Relaxed structures from a DFT study of Ti(OMe)4 adsorbed on amorphous SiO2 with 4.1 OH per nm²

They can include metastable forms and reference structures, such as a clean host or a free molecule. Learned potentials proposed many of the starting structures, and made any amorphous part.

A slab (C4H24O64Si29Ti), relaxed in r2SCAN+rVV10 with the first 34 atoms held:
122
Lattice="12.0481 0 0 -0.1842 12.0409 0 0 0 35" pbc="T T F"
H 6.495 8.504 5
H 1.397 2.37 5.221
H 5.891 4.253 5.189
H 11.44 11.547 5.236
O 0.269 11.591 5.618
O 0.771 2.226 5.933
O 8.161 3.645 6.092
H 10.633 4.226 6.212
Si 6.606 3.958 6.436
Si 6.571 8.685 6.449
Si 0.771 0.764 6.654
O 7.192 10.182 6.744
H 2.94 4.14 6.884
Si 9.444 3.98 7.027
O 5.941 2.668 7.147
O 7.549 7.546 7.092
O 5.076 8.57 7.086
O 2.237 0.405 7.21
O 6.488 5.182 7.481
O 9.145 0.083 7.704
O 11.695 0.874 7.784
O 9.067 5.368 7.81
O 3.884 10.753 7.875
O 9.703 2.679 7.951
Si 7.654 6.183 7.968
Si 7.948 10.878 8
Si 3.326 0.06 8.346
Si 10.2 1.178 8.301
Si 4.285 9.267 8.312
O 8.806 9.659 8.647
O 2.967 8.441 8.835
O 6.863 11.426 9.101
O 5.329 9.28 9.562
O 2.308 11.819 9.685
Si 2.974 4.28 8.342
O 2.847 5.865 8.546
O 4.456 1.179 8.655
Si 5.346 2.53 8.662
O 4.377 3.778 8.97
O 1.81 3.487 9.152
O 7.261 6.46 9.501
Si 2.843 7.04 9.623
O 6.497 2.627 9.812
O 10.348 1.103 9.905
Si 9.199 9.465 10.227
O 11.697 3.306 10.525
O 1.468 6.935 10.474
O 4.19 6.995 10.542
O 10.678 9.945 10.615
Si 1.265 3.281 10.668
O 8.992 7.937 10.696
Si 7.097 11.486 10.709
O 9.002 3.192 10.751
Si 10.421 2.393 10.895
Si 7.64 7.082 10.926
Si 4.988 8.382 10.888
Si 7.58 2.437 11.004
O 7.942 0.866 11.052
O 8.164 10.351 11.097
Si 1.994 0.221 11.161
O 1.816 1.852 11.245
O 6.418 7.99 11.522
O 0.416 11.548 11.528
O 1.717 4.564 11.606
O 5.851 11.319 11.725
Si 1.107 6.089 11.81
O 3.986 9.228 11.788
O 7.853 5.923 12.016
Si 11.354 10.478 11.997
O 11.568 5.876 12.122
O 2.882 11.669 12.22
O 10.674 1.883 12.395
O 7.089 2.778 12.515
O 11.868 9.181 12.801
Si 3.332 10.238 12.863
O 10.282 11.295 12.931
O 1.63 6.999 13.067
Si 5.897 11.271 13.376
Si 10.274 0.769 13.491
Si 8.197 6.173 13.585
O 2.156 9.451 13.565
H 8.007 10.586 13.637
Si 11.141 5.763 13.696
Si 0.896 8.366 13.75
O 6.183 0.735 13.945
O 8.717 1.005 13.857
Si 7.336 1.871 13.871
O 9.585 5.413 13.88
O 8.394 7.737 13.927
H 7.696 8.407 13.86
O 7.115 10.308 13.882
O 4.527 10.607 13.902
H 6.171 5.404 14.085
O 11.533 7.205 14.358
O 11.894 4.525 14.454
H 0.804 4.566 14.512
O 7.039 5.45 14.494
O 11.236 0.933 14.784
H 7.245 3.779 15.02
H 11.406 1.84 15.058
O 7.281 2.816 15.164
O 0.86 8.638 15.435
H 1.218 10.646 15.833
H 2.639 9.575 15.965
C 1.571 9.664 16.149
H 8.949 10.835 16.096
H 9.482 4.542 16.265
Ti 11.152 7.786 16.26
H 8.244 9.222 16.355
O 10.301 9.34 16.438
O 9.913 6.528 16.56
C 9.036 9.907 16.667
C 9.576 5.269 17.076
H 1.358 9.508 17.204
H 8.619 5.332 17.6
O 0.12 7.453 17.734
H 8.918 10.139 17.729
H 10.347 4.922 17.772
C 11.798 7.361 19.086
H 10.768 7.003 19.2
H 0.419 6.665 19.601
H 11.877 8.34 19.571

A slab (C4H24O64Si29Ti), relaxed in r2SCAN+rVV10 with the first 34 atoms held:
122
Lattice="12.0481 0 0 -0.1842 12.0409 0 0 0 35" pbc="T T F"
H 6.495 8.504 5
H 1.397 2.37 5.221
H 5.891 4.253 5.189
H 11.44 11.547 5.236
O 0.269 11.591 5.618
O 0.771 2.226 5.933
O 8.161 3.645 6.092
H 10.633 4.226 6.212
Si 6.606 3.958 6.436
Si 6.571 8.685 6.449
Si 0.771 0.764 6.654
O 7.192 10.182 6.744
H 2.94 4.14 6.884
Si 9.444 3.98 7.027
O 5.941 2.668 7.147
O 7.549 7.546 7.092
O 5.076 8.57 7.086
O 2.237 0.405 7.21
O 6.488 5.182 7.481
O 9.145 0.083 7.704
O 11.695 0.874 7.784
O 9.067 5.368 7.81
O 3.884 10.753 7.875
O 9.703 2.679 7.951
Si 7.654 6.183 7.968
Si 7.948 10.878 8
Si 3.326 0.06 8.346
Si 10.2 1.178 8.301
Si 4.285 9.267 8.312
O 8.806 9.659 8.647
O 2.967 8.441 8.835
O 6.863 11.426 9.101
O 5.329 9.28 9.562
O 2.308 11.819 9.685
Si 3.017 4.299 8.329
O 3.023 5.896 8.452
O 4.47 1.165 8.659
Si 5.365 2.514 8.668
O 4.384 3.747 8.99
O 1.806 3.613 9.159
O 7.317 6.419 9.535
Si 2.852 7.019 9.568
O 6.521 2.623 9.814
O 10.348 1.092 9.9
Si 9.194 9.474 10.218
O 1.408 6.784 10.269
O 11.723 3.272 10.532
O 10.673 10.011 10.508
O 4.135 7.025 10.576
Si 1.288 3.316 10.667
O 9.002 7.956 10.711
Si 7.107 11.488 10.706
O 9.036 3.184 10.76
Si 10.445 2.364 10.908
Si 4.964 8.398 10.907
O 7.971 0.858 11.024
Si 7.612 2.428 11.003
Si 7.658 7.079 10.963
Si 2.01 0.294 11.139
O 8.167 10.35 11.105
O 1.958 1.928 11.209
O 0.328 11.814 11.363
O 6.406 7.989 11.493
O 1.652 4.578 11.655
Si 1.151 6.131 11.737
O 5.867 11.334 11.736
O 3.971 9.254 11.844
Si 11.423 10.604 11.812
H 4.6 4.287 11.962
O 7.931 6.034 12.161
O 11.682 6.197 12.314
O 0.257 9.351 12.337
O 2.758 11.619 12.265
O 10.708 1.844 12.401
O 7.137 2.741 12.518
O 1.951 7.173 12.712
Si 3.37 10.274 12.946
O 10.385 11.248 12.895
C 4.53 4.564 13.017
H 4.044 5.541 13.093
Si 1.163 8.467 13.349
H 5.54 4.628 13.427
Si 5.955 11.279 13.387
Si 10.316 0.726 13.503
H 8.025 10.446 13.611
O 3.795 3.584 13.714
Si 8.242 6.435 13.72
O 9.678 7.209 13.733
O 8.741 0.921 13.812
Si 11.175 6.63 13.822
Si 7.39 1.841 13.875
O 2.294 9.485 13.881
O 7.119 10.252 13.879
O 4.569 10.675 13.934
O 6.221 0.727 13.977
H 6.997 8.269 14.152
O 7.082 7.33 14.376
O 0.123 7.799 14.399
O 8.41 5.079 14.606
O 11.16 0.953 14.843
H 0.011 1.343 14.791
O 1.71 1.698 14.832
O 11.134 5.347 14.809
H 9.333 4.918 14.881
H 7.612 3.693 15.049
H -0.04 4.942 15.038
H 1.374 11.688 14.953
Ti 2.699 3.245 15.075
H 3.2 0.281 15.186
O 7.295 2.773 15.168
C 2.141 0.457 15.394
O 1.596 4.705 15.374
H 2.638 6.482 15.649
C 1.975 5.808 16.198
H 1.983 0.453 16.475
H 1.08 6.361 16.488
O 3.633 3.033 16.561
H 5.379 1.981 16.846
H 2.486 5.453 17.096
H 5.461 3.705 17.226
C 4.828 2.818 17.276
H 4.582 2.604 18.318

A slab (C4H24O64Si29Ti), relaxed in r2SCAN+rVV10 with the first 34 atoms held:
122
Lattice="12.0481 0 0 -0.1842 12.0409 0 0 0 35" pbc="T T F"
H 6.495 8.504 5
H 1.397 2.37 5.221
H 5.891 4.253 5.189
H 11.44 11.547 5.236
O 0.269 11.591 5.618
O 0.771 2.226 5.933
O 8.161 3.645 6.092
H 10.633 4.226 6.212
Si 6.606 3.958 6.436
Si 6.571 8.685 6.449
Si 0.771 0.764 6.654
O 7.192 10.182 6.744
H 2.94 4.14 6.884
Si 9.444 3.98 7.027
O 5.941 2.668 7.147
O 7.549 7.546 7.092
O 5.076 8.57 7.086
O 2.237 0.405 7.21
O 6.488 5.182 7.481
O 9.145 0.083 7.704
O 11.695 0.874 7.784
O 9.067 5.368 7.81
O 3.884 10.753 7.875
O 9.703 2.679 7.951
Si 7.654 6.183 7.968
Si 7.948 10.878 8
Si 3.326 0.06 8.346
Si 10.2 1.178 8.301
Si 4.285 9.267 8.312
O 8.806 9.659 8.647
O 2.967 8.441 8.835
O 6.863 11.426 9.101
O 5.329 9.28 9.562
O 2.308 11.819 9.685
Si 2.971 4.282 8.343
O 2.842 5.866 8.55
O 4.456 1.18 8.655
Si 5.345 2.532 8.662
O 4.376 3.78 8.969
O 1.809 3.488 9.153
O 7.262 6.465 9.498
Si 2.839 7.042 9.628
O 6.494 2.63 9.816
O 10.345 1.103 9.905
Si 9.205 9.471 10.226
O 11.694 3.307 10.523
O 1.465 6.936 10.481
O 4.189 6.995 10.544
O 10.683 9.954 10.609
Si 1.261 3.284 10.669
O 8.999 7.944 10.695
Si 7.097 11.485 10.709
O 8.999 3.192 10.753
Si 10.42 2.393 10.895
Si 7.649 7.087 10.92
Si 4.992 8.38 10.889
Si 7.577 2.438 11.007
O 7.937 0.867 11.054
O 8.169 10.355 11.097
Si 1.997 0.224 11.162
O 1.812 1.854 11.245
O 6.422 7.985 11.52
O 0.425 11.544 11.536
O 1.709 4.566 11.61
O 5.854 11.312 11.728
Si 1.099 6.092 11.819
O 3.994 9.229 11.789
O 7.882 5.923 11.999
Si 11.357 10.476 11.997
O 11.561 5.877 12.142
O 2.893 11.677 12.215
O 10.675 1.883 12.394
O 7.089 2.78 12.521
O 11.857 9.172 12.797
Si 3.334 10.242 12.858
O 10.287 11.295 12.931
O 1.625 7.003 13.073
Si 5.898 11.265 13.379
Si 10.278 0.769 13.49
O 2.148 9.461 13.545
Si 8.18 6.153 13.578
H 8.006 10.569 13.649
Si 11.135 5.765 13.718
Si 0.894 8.373 13.75
O 6.186 0.73 13.945
O 8.721 1.002 13.855
Si 7.34 1.865 13.874
H 6.209 5.199 13.879
O 9.575 5.419 13.907
H 7.651 8.375 13.898
O 7.111 10.298 13.89
O 4.525 10.607 13.903
O 8.348 7.706 13.98
O 6.981 5.408 14.415
O 11.537 7.203 14.382
O 11.883 4.521 14.471
H 0.791 4.572 14.547
O 11.241 0.934 14.782
H 7.245 3.767 15.029
H 11.411 1.841 15.055
O 7.285 2.805 15.171
O 0.862 8.669 15.426
H 1.19 10.69 15.78
H 2.624 9.64 15.95
C 1.554 9.721 16.123
H 9.048 10.857 16.114
Ti 11.2 7.777 16.295
H 9.472 4.571 16.45
H 8.323 9.253 16.367
O 10.382 9.353 16.489
O 9.956 6.559 16.635
C 9.118 9.931 16.691
H 8.123 5.666 16.823
C 9.179 5.459 17.016
H 1.333 9.588 17.179
O 0.246 7.431 17.712
H 8.98 10.172 17.749
H 9.31 5.261 18.084
H 11.838 5.738 18.805
C -0.029 6.809 18.942
H 11.143 7.25 19.43
H 0.831 6.932 19.606

A slab (C4H24O64Si29Ti), relaxed in r2SCAN+rVV10 with the first 34 atoms held:
122
Lattice="12.0481 0 0 -0.1842 12.0409 0 0 0 35" pbc="T T F"
H 6.495 8.504 5
H 1.397 2.37 5.221
H 5.891 4.253 5.189
H 11.44 11.547 5.236
O 0.269 11.591 5.618
O 0.771 2.226 5.933
O 8.161 3.645 6.092
H 10.633 4.226 6.212
Si 6.606 3.958 6.436
Si 6.571 8.685 6.449
Si 0.771 0.764 6.654
O 7.192 10.182 6.744
H 2.94 4.14 6.884
Si 9.444 3.98 7.027
O 5.941 2.668 7.147
O 7.549 7.546 7.092
O 5.076 8.57 7.086
O 2.237 0.405 7.21
O 6.488 5.182 7.481
O 9.145 0.083 7.704
O 11.695 0.874 7.784
O 9.067 5.368 7.81
O 3.884 10.753 7.875
O 9.703 2.679 7.951
Si 7.654 6.183 7.968
Si 7.948 10.878 8
Si 3.326 0.06 8.346
Si 10.2 1.178 8.301
Si 4.285 9.267 8.312
O 8.806 9.659 8.647
O 2.967 8.441 8.835
O 6.863 11.426 9.101
O 5.329 9.28 9.562
O 2.308 11.819 9.685
Si 3.017 4.3 8.329
O 3.024 5.896 8.452
O 4.47 1.165 8.659
Si 5.365 2.514 8.668
O 4.384 3.747 8.99
O 1.806 3.613 9.16
O 7.316 6.419 9.534
Si 2.853 7.019 9.568
O 6.522 2.624 9.813
O 10.348 1.092 9.9
Si 9.194 9.474 10.218
O 1.409 6.783 10.27
O 11.724 3.272 10.533
O 10.674 10.011 10.508
O 4.135 7.025 10.577
Si 1.289 3.316 10.668
O 9.002 7.956 10.711
Si 7.107 11.488 10.706
O 9.037 3.184 10.759
Si 10.446 2.364 10.908
Si 4.964 8.398 10.907
O 7.971 0.858 11.023
Si 7.613 2.429 11.002
Si 7.658 7.079 10.963
Si 2.01 0.294 11.139
O 8.168 10.351 11.105
O 1.96 1.928 11.21
O 0.328 11.814 11.362
O 6.406 7.99 11.493
O 1.655 4.577 11.657
Si 1.153 6.13 11.738
O 5.868 11.334 11.736
O 3.971 9.254 11.845
Si 11.424 10.603 11.811
H 4.602 4.268 11.992
O 7.93 6.034 12.16
O 11.684 6.196 12.314
O 0.259 9.351 12.335
O 2.758 11.619 12.265
O 10.708 1.844 12.401
O 7.139 2.742 12.516
O 1.952 7.173 12.713
Si 3.37 10.274 12.946
O 10.387 11.247 12.896
C 4.533 4.555 13.045
H 4.04 5.529 13.113
Si 1.164 8.467 13.349
Si 5.955 11.28 13.387
Si 10.316 0.724 13.502
H 5.545 4.633 13.45
H 8.025 10.449 13.614
Si 8.242 6.437 13.719
O 9.678 7.21 13.73
O 8.74 0.918 13.808
O 3.81 3.575 13.754
Si 11.174 6.631 13.821
Si 7.391 1.84 13.871
O 2.295 9.485 13.882
O 7.119 10.254 13.88
O 4.569 10.676 13.935
O 6.22 0.729 13.975
H 6.998 8.271 14.151
O 7.083 7.332 14.375
O 0.122 7.8 14.398
O 8.41 5.081 14.605
O 11.156 0.954 14.845
H 0.007 1.342 14.794
O 1.705 1.689 14.838
O 11.132 5.349 14.809
H 9.334 4.922 14.88
H 7.618 3.696 15.042
H -0.043 4.942 15.038
H 1.356 11.68 14.953
Ti 2.691 3.236 15.096
H 3.183 0.264 15.201
O 7.304 2.775 15.164
C 2.124 0.446 15.4
O 1.589 4.703 15.369
H 2.649 6.472 15.634
C 1.975 5.81 16.186
H 1.956 0.44 16.481
H 1.085 6.375 16.466
O 3.589 3.027 16.603
H 5.619 2.69 16.728
H 2.477 5.457 17.09
C 4.751 2.828 17.375
H 4.615 1.946 18.004
H 4.912 3.698 18.017

A slab (H12O60Si29), relaxed in r2SCAN+rVV10 with the first 34 atoms held:
101
Lattice="12.0481 0 0 -0.1842 12.0409 0 0 0 28" pbc="T T F"
H 6.495 8.504 5
H 1.397 2.37 5.221
H 5.891 4.253 5.189
H 11.44 11.547 5.236
O 0.269 11.591 5.618
O 0.771 2.226 5.933
O 8.161 3.645 6.092
H 10.633 4.226 6.212
Si 6.606 3.958 6.436
Si 6.571 8.685 6.449
Si 0.771 0.764 6.654
O 7.192 10.182 6.744
H 2.94 4.14 6.884
Si 9.444 3.98 7.027
O 5.941 2.668 7.147
O 7.549 7.546 7.092
O 5.076 8.57 7.086
O 2.237 0.405 7.21
O 6.488 5.182 7.481
O 9.145 0.083 7.704
O 11.695 0.874 7.784
O 9.067 5.368 7.81
O 3.884 10.753 7.875
O 9.703 2.679 7.951
Si 7.654 6.183 7.968
Si 7.948 10.878 8
Si 3.326 0.06 8.346
Si 10.2 1.178 8.301
Si 4.285 9.267 8.312
O 8.806 9.659 8.647
O 2.967 8.441 8.835
O 6.863 11.426 9.101
O 5.329 9.28 9.562
O 2.308 11.819 9.685
Si 3.018 4.285 8.325
O 3.015 5.881 8.455
O 4.471 1.163 8.66
Si 5.365 2.514 8.664
O 4.388 3.747 8.99
O 1.813 3.553 9.128
O 7.329 6.417 9.539
Si 2.852 7.015 9.56
O 6.537 2.628 9.79
O 10.359 1.1 9.902
O 1.401 6.783 10.249
Si 9.176 9.492 10.222
O 10.651 10.036 10.514
O 11.755 3.27 10.555
O 4.129 7.027 10.574
O 9.056 3.199 10.726
Si 1.323 3.286 10.653
O 9.017 7.969 10.695
Si 7.089 11.507 10.713
Si 10.459 2.377 10.903
Si 4.973 8.389 10.912
O 7.97 0.875 11.028
Si 7.629 2.451 10.974
Si 7.691 7.079 10.963
Si 1.992 0.263 11.138
O 8.129 10.349 11.106
O 1.965 1.897 11.221
O 0.307 11.794 11.362
O 6.407 7.945 11.508
O 1.765 4.557 11.593
Si 1.181 6.08 11.695
O 5.834 11.398 11.736
Si 11.4 10.594 11.829
O 4.01 9.234 11.893
O 8.047 6.046 12.15
O 11.716 6.026 12.283
O 2.713 11.564 12.259
O 10.676 1.864 12.409
O 0.185 9.322 12.38
O 7.16 2.818 12.48
O 1.918 7.141 12.7
O 10.365 11.256 12.904
Si 3.334 10.241 12.97
Si 1.093 8.406 13.359
Si 5.877 11.404 13.393
Si 10.289 0.723 13.482
Si 8.391 6.483 13.692
O 8.715 0.942 13.809
Si 7.404 1.931 13.843
H 7.636 8.703 13.796
O 6.178 0.872 13.943
Si 11.444 6.198 13.902
O 8.369 8.074 13.88
O 2.25 9.422 13.875
O 7.069 10.437 13.933
O 4.509 10.756 13.94
H 7.957 10.811 13.917
O 9.871 6.023 14.13
O 0.046 7.648 14.361
H 6.447 5.781 14.544
O 0.108 5.003 14.737
O 7.387 5.639 14.678
O 11.212 0.841 14.8
H 7.495 3.866 14.986
O 7.474 2.9 15.111
H 0.941 5.194 15.17
H 11.222 1.676 15.273

The free adsorbate (C4H12O4Ti), relaxed in r2SCAN+rVV10:
21
C4H12O4Ti
Ti 0.153 -0.14 -0.321
C 0.876 -0.479 2.613
O 0.821 -0.744 1.239
H 0.297 0.417 2.864
H 0.471 -1.326 3.174
H 1.914 -0.324 2.924
C -1.364 -2.699 -0.916
O -0.837 -1.417 -1.117
H -1.059 -3.358 -1.734
H -2.458 -2.657 -0.896
H -1.014 -3.13 0.028
C -2.094 1.927 -0.119
O -0.857 1.298 0.065
H -1.97 2.83 -0.724
H -2.513 2.214 0.85
H -2.803 1.263 -0.623
C 2.523 1.299 -1.458
O 1.491 0.353 -1.441
H 2.945 1.36 -2.465
H 3.324 1.018 -0.765
H 2.155 2.294 -1.179
